Relaxed structures: I4/mmm Ba2ZrO4(001) on P213 ZrOS(100)

2 cells of Ba2ZrO4(001) on 1 of ZrOS(100), with [110] along [010]; the film is strained by −3.5% and −3.5% in the plane and +2.7% along its normal. The learned potential PET-MAD placed the film on the substrate, for up to three pairs of terminations. DFT then relaxed up to 6 Å on each side of the interface, with the rest of the substrate held and the rest of the film rigid, and the same atoms of each slab alone.

The interface (12 Ba, 38 O, 14 S and 20 Zr atoms), relaxed in r2SCAN+rVV10:
84
Lattice="5.708 0 0 0 5.708 0 0 0 51.84" pbc="T T F"
O 0.837 0.576 6.543
S 3.427 5.129 6.641
Zr 4.854 1.415 6.711
S 0.43 3.29 7.648
O 3.295 2.33 7.692
Zr 1.885 0.961 8.181
Zr 3.895 3.849 8.956
S 5.213 0.503 9.406
O 2.337 5.128 9.481
S 2.393 2.365 10.502
O 5.17 3.416 10.55
Zr 1.05 4.66 11.019
Zr 4.686 1.832 11.807
O 0.54 0.54 12.29
S 3.327 5.235 12.357
S 0.473 3.327 13.303
O 3.394 2.314 13.37
Zr 1.832 1.022 13.852
Zr 3.876 3.876 14.662
O 2.314 5.168 15.144
S 5.235 0.473 15.211
S 2.381 2.381 16.157
O 5.168 3.394 16.224
Zr 1.022 4.686 16.706
Zr 4.686 1.832 17.515
O 0.54 0.54 17.998
S 3.327 5.235 18.065
S 0.473 3.327 19.011
O 3.394 2.314 19.078
Zr 1.832 1.022 19.56
Zr 3.885 3.885 20.366
O 2.315 5.159 20.84
S 5.235 0.482 20.895
S 2.365 2.366 21.898
O 5.173 3.423 21.916
Zr 1.029 4.715 22.422
Zr 4.682 1.87 23.2
O 0.396 0.504 23.739
S 3.256 5.203 23.817
S 0.545 3.358 24.675
Zr 1.949 1.295 24.89
O 3.636 2.264 24.884
O 1.894 1.075 26.893
Ba 4.859 1.299 27.131
Ba 2.191 4.089 27.153
O 4.809 4.359 27.36
O 3.652 2.463 29.218
O 0.849 2.96 29.252
Zr 4.879 4.163 29.314
O 3.158 5.343 29.433
O 0.325 0.153 29.457
Zr 1.995 1.285 29.467
Ba 4.82 1.316 31.462
O 2.008 1.375 31.515
Ba 1.976 4.154 31.462
O 4.843 4.083 31.568
O 4.838 1.3 34.148
O 1.983 4.154 34.148
Ba 1.984 1.304 34.245
Ba 4.838 4.158 34.245
Zr 4.838 1.302 36.307
O 0.556 2.73 36.308
O 3.408 2.727 36.306
Zr 1.984 4.156 36.307
O 0.554 5.581 36.306
O 3.41 5.584 36.308
Ba 1.985 1.304 38.368
Ba 4.839 4.158 38.368
O 4.838 1.302 38.467
O 1.984 4.156 38.467
O 1.983 1.305 41.023
O 4.837 4.159 41.023
Ba 4.837 1.305 41.126
Ba 1.983 4.159 41.126
Zr 1.982 1.303 43.204
O 0.544 2.72 43.201
O 3.405 2.732 43.203
Zr 4.836 4.157 43.204
O 0.551 5.586 43.203
O 3.398 5.574 43.201
Ba 4.843 1.307 45.242
Ba 1.99 4.162 45.242
O 1.982 1.301 45.312
O 4.836 4.155 45.312

The strained slab of I4/mmm Ba2ZrO4(001) alone (12 Ba, 24 O and 6 Zr atoms), relaxed in r2SCAN+rVV10:
42
Lattice="5.708 0 0 0 5.708 0 0 0 32" pbc="T T F"
O 1.98 1.307 6.974
Ba 4.832 1.308 6.974
O 4.836 4.149 6.974
Ba 1.974 4.159 6.974
O 0.254 0.174 9.063
Zr 1.979 1.304 9.071
O 3.708 2.428 9.068
O 0.852 3.029 9.069
Zr 4.832 4.157 9.071
O 3.107 5.284 9.062
O 1.98 1.299 11.246
Ba 4.835 1.304 11.202
Ba 1.979 4.16 11.202
O 4.832 4.159 11.246
O 4.832 1.3 13.875
O 1.978 4.154 13.875
Ba 1.979 1.304 13.972
Ba 4.833 4.158 13.972
Zr 4.833 1.302 16.033
O 0.55 2.73 16.034
O 3.403 2.727 16.033
Zr 1.979 4.156 16.033
O 0.549 5.581 16.033
O 3.404 5.584 16.034
Ba 1.979 1.304 18.095
Ba 4.833 4.158 18.095
O 4.832 1.302 18.193
O 1.978 4.156 18.193
O 1.977 1.305 20.75
O 4.831 4.159 20.75
Ba 4.832 1.305 20.852
Ba 1.978 4.159 20.852
Zr 1.977 1.303 22.93
O 0.538 2.72 22.928
O 3.4 2.732 22.93
Zr 4.831 4.157 22.93
O 0.546 5.586 22.93
O 3.392 5.574 22.928
O 1.977 1.301 25.038
Ba 4.838 1.307 24.969
Ba 1.984 4.162 24.969
O 4.831 4.155 25.038

The interface (12 Ba, 38 O, 14 S and 20 Zr atoms), relaxed in r2SCAN+rVV10:
84
Lattice="5.708 0 0 0 5.708 0 0 0 53.76" pbc="T T F"
S 2.578 2.355 7.24
O 5.412 3.293 7.398
Zr 1.189 4.28 8.083
Zr 4.662 1.896 8.631
O 0.548 0.471 8.902
S 3.433 5.222 9.154
S 0.511 3.268 10.242
O 3.439 2.306 10.252
Zr 1.829 0.99 10.537
Zr 3.849 3.899 11.514
O 2.299 5.192 11.918
S 5.26 0.463 11.992
S 2.381 2.381 12.96
O 5.168 3.394 13.027
Zr 1.022 4.686 13.51
Zr 4.686 1.832 14.319
O 0.54 0.54 14.801
S 3.327 5.235 14.868
S 0.473 3.327 15.814
O 3.394 2.314 15.881
Zr 1.832 1.022 16.364
Zr 3.876 3.876 17.173
S 5.235 0.473 17.722
O 2.314 5.168 17.655
S 2.381 2.381 18.668
O 5.168 3.394 18.735
Zr 1.022 4.686 19.218
Zr 4.686 1.832 20.027
O 0.54 0.54 20.509
S 3.327 5.235 20.576
S 0.455 3.316 21.547
O 3.404 2.333 21.641
Zr 1.842 1.031 22.033
Zr 3.899 3.841 22.999
O 2.293 5.123 23.22
S 5.225 0.436 23.324
S 2.312 2.341 24.474
O 5.173 3.32 24.655
Zr 1.01 4.71 24.788
Zr 4.591 1.54 25.73
S 3.143 5.224 26.029
O 0.311 0.216 26.234
O 4.52 2.002 27.662
Ba 1.78 1.503 28.167
Ba 4.715 4.482 28.388
O 1.618 4.128 28.551
O 0.509 0.405 30.365
O 3.384 5.672 30.425
Zr 1.734 4.401 30.484
O 2.977 2.764 30.649
O 0.056 3.209 30.745
Zr 4.593 1.569 30.755
Ba 1.702 1.553 32.65
Ba 4.525 4.413 32.688
O 4.58 1.449 32.764
O 1.738 4.521 32.771
O 1.706 1.557 35.362
O 4.56 4.411 35.362
Ba 4.561 1.561 35.458
Ba 1.707 4.415 35.458
O 0.278 0.133 37.521
O 3.131 0.13 37.52
Zr 1.707 1.559 37.52
O 0.277 2.983 37.52
O 3.132 2.987 37.521
Zr 4.561 4.413 37.52
Ba 4.561 1.561 39.582
Ba 1.707 4.415 39.582
O 1.706 1.559 39.68
O 4.56 4.413 39.68
O 4.559 1.562 42.236
O 1.705 4.416 42.236
Ba 1.706 1.562 42.339
Ba 4.56 4.416 42.339
O 0.266 0.123 44.414
O 3.128 0.134 44.417
Zr 4.559 1.56 44.417
O 0.274 2.988 44.417
O 3.12 2.977 44.414
Zr 1.705 4.414 44.417
Ba 1.712 1.564 46.456
O 4.559 1.558 46.525
O 1.705 4.412 46.525
Ba 4.566 4.418 46.456

The interface (12 Ba, 38 O, 14 S and 20 Zr atoms), relaxed in r2SCAN+rVV10:
84
Lattice="5.708 0 0 0 5.708 0 0 0 56" pbc="T T F"
S 5.55 0.614 7.35
O 5.296 3.346 8.368
Zr 0.767 4.808 8.901
Zr 4.797 1.88 9.528
S 3.228 5.301 9.881
O 0.475 0.588 10.257
O 3.336 2.386 11
S 0.463 3.357 11.161
Zr 1.879 1.055 11.653
Zr 3.884 3.859 12.394
O 2.33 5.158 12.877
S 5.209 0.477 12.994
S 2.381 2.381 13.911
O 5.168 3.394 13.978
Zr 1.022 4.686 14.46
Zr 4.686 1.832 15.269
O 0.54 0.54 15.752
S 3.327 5.235 15.819
O 3.394 2.314 16.832
S 0.473 3.327 16.765
Zr 1.832 1.022 17.314
Zr 3.876 3.876 18.123
O 2.314 5.168 18.605
S 5.235 0.473 18.673
S 2.381 2.381 19.619
O 5.168 3.394 19.686
Zr 1.022 4.686 20.168
Zr 4.686 1.832 20.977
O 0.54 0.54 21.459
S 3.327 5.235 21.527
O 3.367 2.313 22.546
S 0.485 3.332 22.457
Zr 1.822 1.009 23.046
Zr 3.827 3.9 23.793
S 5.236 0.531 24.297
O 2.356 5.219 24.415
O 5.196 3.45 25.226
S 2.469 2.412 25.518
Zr 0.908 4.71 25.898
Zr 4.924 1.929 26.6
O 0.34 0.44 27.119
S 0.407 3.415 28.025
Ba 1.238 1.455 30.511
O 4.028 1.484 30.495
Ba 4.083 4.362 30.541
O 1.326 4.453 30.593
Zr 4.087 1.519 32.645
O 0.095 2.66 32.585
O 5.232 5.518 32.63
O 2.383 0.384 32.704
O 2.961 3.235 32.664
Zr 1.242 4.371 32.658
Ba 1.226 1.537 34.768
O 4.124 1.538 34.805
O 1.215 4.362 34.837
Ba 4.087 4.392 34.77
O 1.234 1.529 37.445
O 4.088 4.383 37.445
Ba 4.089 1.533 37.542
Ba 1.235 4.387 37.542
O 2.659 0.101 39.603
O 5.514 0.105 39.604
Zr 1.235 1.531 39.603
O 2.66 2.959 39.604
O 5.513 2.955 39.603
Zr 4.089 4.385 39.603
Ba 4.089 1.533 41.665
Ba 1.235 4.387 41.665
O 1.234 1.531 41.763
O 4.088 4.385 41.763
O 4.087 1.534 44.32
O 1.233 4.388 44.32
Ba 1.234 1.534 44.422
Ba 4.088 4.388 44.422
O 2.656 0.106 46.5
O 5.502 0.095 46.498
Zr 4.086 1.532 46.5
O 2.648 2.949 46.498
O 5.51 2.96 46.5
Zr 1.232 4.386 46.5
Ba 1.24 1.536 48.539
Ba 4.094 4.39 48.539
O 4.086 1.53 48.608
O 1.232 4.384 48.608
